Relaxed crystal structures

Hf2VCrSi2 (P-4m2), relaxed in r2SCAN:
{"group": "P-4m2", "cell": {"a": 3.668, "c": 7.083}, "sites": [["V", "1a", 0, 0, 0], ["Cr", "1b", 0.5, 0.5, 0], ["Si", "2g", 0, 0.5, 0.2495], ["Hf", "2g", 0, 0.5, 0.6408]]}

HfTiV2Si2 (Pmma), relaxed in r2SCAN:
{"group": "Pmma", "cell": {"a": 5.077, "b": 5.076, "c": 7.05}, "sites": [["V", "4g", 0, 0.2521, 0], ["Hf", "2e", 0.25, 0, 0.3628], ["Ti", "2f", 0.25, 0.5, 0.6402], ["Si", "2e", 0.25, 0, 0.7493], ["Si", "2f", 0.25, 0.5, 0.2566]]}

Hf2VMoSi2 (P-4m2), relaxed in r2SCAN:
{"group": "P-4m2", "cell": {"a": 3.681, "c": 7.18}, "sites": [["V", "1a", 0, 0, 0], ["Mo", "1b", 0.5, 0.5, 0], ["Si", "2g", 0, 0.5, 0.2538], ["Hf", "2g", 0, 0.5, 0.6392]]}
